Relaxed structures: P-43m Cu3TaTe4(110) on R-3 CaSnO3(01-12)

2 cells of Cu3TaTe4(110) on 3 of CaSnO3(01-12), with [001] along [01-1-1]; the film is strained by +1.5% and −1.2% in the plane and +0.0% along its normal. The learned potential PET-MAD placed the film on the substrate, for up to three pairs of terminations. DFT then relaxed up to 6 Å on each side of the interface, with the rest of the substrate held and the rest of the film rigid, and the same atoms of each slab alone.

The interface (30 Ca, 36 Cu, 90 O, 30 Sn, 12 Ta and 48 Te atoms), relaxed in r2SCAN+rVV10:
246
Lattice="0 5.9958 0 -16.5107 0 0 0 0 60.48" pbc="T T F"
O -15.893 4.533 7.383
O -10.389 4.533 7.383
O -4.886 4.533 7.383
O -14.823 1.416 7.658
O -9.319 1.416 7.658
O -3.816 1.416 7.658
Ca -13.906 3.558 7.663
Ca -8.402 3.558 7.663
Ca -2.899 3.558 7.663
Sn -16.467 0.306 8.033
Sn -10.964 0.306 8.033
Sn -5.46 0.306 8.033
O -12.169 1.908 8.458
O -6.665 1.908 8.458
O -1.162 1.908 8.458
O -12.708 5.287 8.716
O -7.205 5.287 8.716
O -1.701 5.287 8.716
Sn -13.782 0.902 9.415
Sn -8.279 0.902 9.415
Sn -2.775 0.902 9.415
Ca -11.048 3.626 9.53
Ca -5.545 3.626 9.53
Ca -0.041 3.626 9.53
O -15.557 5.937 9.844
O -10.053 5.937 9.844
O -4.55 5.937 9.844
O -14.406 2.862 9.965
O -8.903 2.862 9.965
O -3.399 2.862 9.965
O -13.08 0.979 11.352
O -7.576 0.979 11.352
O -2.072 0.979 11.352
O -11.963 3.858 11.633
O -6.46 3.858 11.633
O -0.956 3.858 11.633
Ca -11.028 0.103 11.836
Ca -5.524 0.103 11.836
Ca -0.021 0.103 11.836
Sn -13.761 2.901 11.914
Sn -8.258 2.901 11.914
Sn -2.754 2.901 11.914
O -14.883 4.468 12.611
O -9.379 4.468 12.611
O -3.876 4.468 12.611
O -15.387 1.834 12.786
O -9.883 1.834 12.786
O -4.38 1.834 12.786
Sn -11.007 3.411 13.473
Sn -5.504 3.411 13.473
Sn 0 3.411 13.473
Ca -13.759 0.2 13.606
Ca -8.255 0.2 13.606
Ca -2.752 0.2 13.606
O -12.797 2.445 13.764
O -7.294 2.445 13.764
O -1.79 2.445 13.764
O -11.673 5.351 14.023
O -6.17 5.351 14.023
O -0.666 5.351 14.023
O -15.845 3.477 15.415
O -10.341 3.477 15.415
O -4.838 3.477 15.415
O -14.721 0.387 15.674
O -9.217 0.387 15.674
O -3.713 0.387 15.674
Ca -13.759 2.633 15.832
Ca -8.255 2.633 15.832
Ca -2.752 2.633 15.832
Sn -11.007 5.417 15.966
Sn -5.504 5.417 15.966
Sn 0 5.417 15.966
O -12.131 0.999 16.652
O -6.628 0.999 16.652
O -1.124 0.999 16.652
O -12.635 4.36 16.828
O -7.131 4.36 16.828
O -1.628 4.36 16.828
Sn -13.759 5.937 17.515
Sn -8.255 5.937 17.515
Sn -2.752 5.937 17.515
Ca -11.007 2.726 17.648
Ca -5.504 2.726 17.648
Ca 0 2.726 17.648
O -15.549 4.971 17.806
O -10.046 4.971 17.806
O -4.542 4.971 17.806
O -14.425 1.881 18.065
O -8.921 1.881 18.065
O -3.418 1.881 18.065
O -13.093 0.007 19.457
O -7.589 0.007 19.457
O -2.086 0.007 19.457
O -11.969 2.913 19.716
O -6.465 2.913 19.716
O -0.962 2.913 19.716
Ca -11.007 5.158 19.874
Ca -5.504 5.158 19.874
Ca 0 5.158 19.874
Sn -13.759 1.947 20.008
Sn -8.255 1.947 20.008
Sn -2.752 1.947 20.008
O -14.883 3.524 20.694
O -9.379 3.524 20.694
O -3.876 3.524 20.694
O -15.387 0.89 20.87
O -9.883 0.89 20.87
O -4.38 0.89 20.87
Sn -5.513 2.454 21.547
Sn -10.994 2.462 21.583
Sn -0.002 2.459 21.551
Ca -13.712 5.238 21.631
Ca -2.723 5.257 21.629
Ca -8.273 5.262 21.686
O -7.31 1.497 21.846
O -1.796 1.505 21.832
O -12.79 1.506 21.852
O -6.219 4.377 22.124
O -0.666 4.395 22.097
O -11.644 4.393 22.164
O -15.877 2.504 23.488
O -10.304 2.499 23.531
O -4.906 2.479 23.489
O -14.644 5.364 23.637
O -3.745 5.431 23.596
O -9.205 5.467 23.767
Ca -13.774 1.71 23.927
Ca -2.777 1.773 23.882
Ca -8.163 1.712 23.957
Sn -5.496 4.439 24.045
Sn -16.463 4.479 24.018
Sn -10.973 4.439 24.116
O -1.054 0.085 24.652
O -12.085 0.048 24.846
O -6.579 0.058 24.773
O -1.601 3.478 24.927
O -12.584 3.39 24.993
O -7.081 3.421 25.032
Sn -2.771 5.082 25.367
Sn -13.801 4.991 25.486
Sn -8.253 5.009 25.549
O -4.357 3.896 25.723
Ca -0.079 1.876 25.774
O -15.486 3.952 25.799
O -14.597 0.847 25.947
Ca -10.885 1.801 25.883
Ca -5.302 1.794 25.916
O -9.917 3.92 25.873
O -3.282 0.861 26.026
O -8.85 0.792 26.329
Cu -14.493 0.903 27.819
Cu -7.857 0.868 27.994
Te -5.964 5.142 27.963
Te -12.682 5.079 28.253
Te -15.754 2.126 29.695
Te -3.566 2.22 29.846
Ta -5.752 0.758 30.016
Te -7.877 2.349 30.05
Cu -5.667 3.714 30.114
Ta -13.559 0.684 30.202
Cu -13.685 3.66 30.184
Te -11.523 2.287 30.34
Cu -15.865 0.759 32.037
Cu -3.524 0.824 32.049
Te -1.453 5.224 32.034
Cu -7.662 0.779 32.124
Te -9.663 5.156 32.078
Te -5.584 5.24 32.196
Cu -11.746 0.625 32.298
Te -13.867 5.125 32.326
Ta -9.672 0.741 34.212
Ta -1.417 0.741 34.212
Te -15.773 2.286 34.212
Te -11.821 2.295 34.215
Te -7.517 2.286 34.212
Te -3.565 2.295 34.215
Cu -9.663 3.736 34.213
Cu -1.408 3.736 34.213
Te -13.796 5.189 36.239
Te -5.541 5.189 36.239
Cu -15.863 0.755 36.303
Cu -11.732 0.75 36.301
Cu -7.608 0.755 36.303
Cu -3.477 0.75 36.301
Te -9.665 5.186 36.364
Te -1.409 5.186 36.364
Ta -13.8 0.741 38.391
Ta -5.545 0.741 38.391
Te -15.948 2.295 38.393
Te -11.645 2.286 38.391
Te -7.693 2.295 38.393
Te -3.39 2.286 38.391
Cu -13.791 3.736 38.391
Cu -5.535 3.736 38.391
Te -9.668 5.189 40.417
Te -1.413 5.189 40.417
Cu -15.86 0.75 40.48
Cu -11.736 0.755 40.481
Cu -7.604 0.75 40.48
Cu -3.48 0.755 40.481
Te -13.792 5.186 40.542
Te -5.537 5.186 40.542
Ta -9.672 0.741 42.569
Ta -1.417 0.741 42.569
Te -15.773 2.286 42.569
Te -11.821 2.295 42.571
Te -7.517 2.286 42.569
Te -3.565 2.295 42.571
Cu -9.663 3.736 42.57
Cu -1.408 3.736 42.57
Te -13.796 5.189 44.596
Te -5.541 5.189 44.596
Cu -15.863 0.755 44.66
Cu -11.732 0.75 44.658
Cu -7.608 0.755 44.66
Cu -3.477 0.75 44.658
Te -9.665 5.186 44.721
Te -1.409 5.186 44.721
Ta -13.8 0.741 46.747
Ta -5.545 0.741 46.747
Te -15.948 2.295 46.75
Te -11.645 2.286 46.747
Te -7.693 2.295 46.75
Te -3.39 2.286 46.747
Cu -13.791 3.736 46.748
Cu -5.535 3.736 46.748
Cu -11.725 0.732 48.817
Cu -3.47 0.732 48.817
Te -9.646 5.189 48.775
Te -1.391 5.189 48.775
Cu -15.847 0.791 48.854
Cu -7.591 0.791 48.854
Te -13.801 5.192 48.899
Te -5.546 5.192 48.899
Ta -9.652 0.742 50.933
Ta -1.396 0.742 50.933
Te -11.867 2.326 50.858
Te -3.612 2.326 50.858
Cu -9.672 3.739 50.939
Cu -1.417 3.739 50.939
Te -15.787 2.269 50.981
Te -7.532 2.269 50.981
Cu -11.689 0.572 52.605
Cu -3.433 0.572 52.605
Te -9.713 5.175 53.115
Te -1.458 5.175 53.115

The strained slab of P-43m Cu3TaTe4(110) alone (36 Cu, 12 Ta and 48 Te atoms), relaxed in r2SCAN+rVV10:
96
Lattice="0 5.9958 0 -16.5107 0 0 0 0 38.4" pbc="T T F"
Te -13.849 5.191 6.583
Te -5.592 5.191 6.583
Cu -15.809 0.606 7.089
Cu -7.551 0.606 7.087
Te -11.681 2.278 8.69
Te -3.424 2.278 8.69
Ta -13.8 0.757 8.759
Ta -5.544 0.757 8.758
Te -7.745 2.35 8.838
Te -16.001 2.35 8.839
Cu -13.812 3.757 8.754
Cu -5.556 3.758 8.754
Cu -11.741 0.809 10.823
Cu -3.486 0.809 10.823
Te -9.686 5.213 10.778
Te -1.431 5.213 10.778
Cu -15.852 0.744 10.86
Cu -7.596 0.744 10.86
Te -13.781 5.202 10.914
Te -5.525 5.202 10.914
Ta -9.677 0.76 12.931
Ta -1.422 0.76 12.931
Te -15.778 2.304 12.931
Te -11.826 2.314 12.933
Te -7.522 2.304 12.931
Te -3.571 2.314 12.933
Cu -9.668 3.755 12.931
Cu -1.413 3.755 12.931
Cu -15.868 0.774 15.021
Cu -11.737 0.769 15.02
Cu -7.613 0.774 15.021
Cu -3.482 0.769 15.02
Te -13.801 5.208 14.957
Te -5.546 5.208 14.957
Te -9.67 5.205 15.082
Te -1.414 5.205 15.082
Ta -13.805 0.76 17.109
Ta -5.55 0.76 17.109
Te -15.954 2.314 17.111
Te -11.65 2.304 17.109
Te -7.698 2.314 17.111
Te -3.395 2.304 17.109
Cu -13.796 3.755 17.11
Cu -5.54 3.755 17.11
Te -9.674 5.208 19.136
Te -1.418 5.208 19.136
Cu -15.865 0.769 19.198
Cu -11.741 0.774 19.2
Cu -7.609 0.769 19.198
Cu -3.485 0.774 19.2
Te -13.797 5.205 19.261
Te -5.542 5.205 19.261
Ta -9.677 0.76 21.287
Ta -1.422 0.76 21.287
Te -15.778 2.304 21.287
Te -11.826 2.314 21.29
Te -7.522 2.304 21.287
Te -3.571 2.314 21.29
Cu -9.668 3.755 21.288
Cu -1.413 3.755 21.288
Te -13.801 5.208 23.314
Te -5.546 5.208 23.314
Cu -15.868 0.774 23.378
Cu -11.737 0.769 23.377
Cu -7.613 0.774 23.378
Cu -3.482 0.769 23.377
Te -9.67 5.205 23.439
Te -1.414 5.205 23.439
Ta -13.805 0.76 25.466
Ta -5.55 0.76 25.466
Te -15.954 2.314 25.468
Te -11.65 2.304 25.466
Te -7.698 2.314 25.468
Te -3.395 2.304 25.466
Cu -13.796 3.755 25.466
Cu -5.54 3.755 25.466
Cu -11.73 0.751 27.535
Cu -3.475 0.751 27.535
Te -9.651 5.207 27.493
Te -1.396 5.207 27.493
Cu -15.852 0.81 27.572
Cu -7.597 0.81 27.572
Te -13.806 5.211 27.617
Te -5.551 5.211 27.617
Te -11.872 2.345 29.577
Te -3.617 2.345 29.577
Ta -9.657 0.761 29.651
Ta -1.401 0.761 29.651
Te -15.793 2.288 29.699
Te -7.537 2.288 29.699
Cu -9.677 3.758 29.657
Cu -1.422 3.758 29.657
Cu -11.694 0.591 31.324
Cu -3.438 0.591 31.324
Te -9.718 5.194 31.834
Te -1.463 5.194 31.834
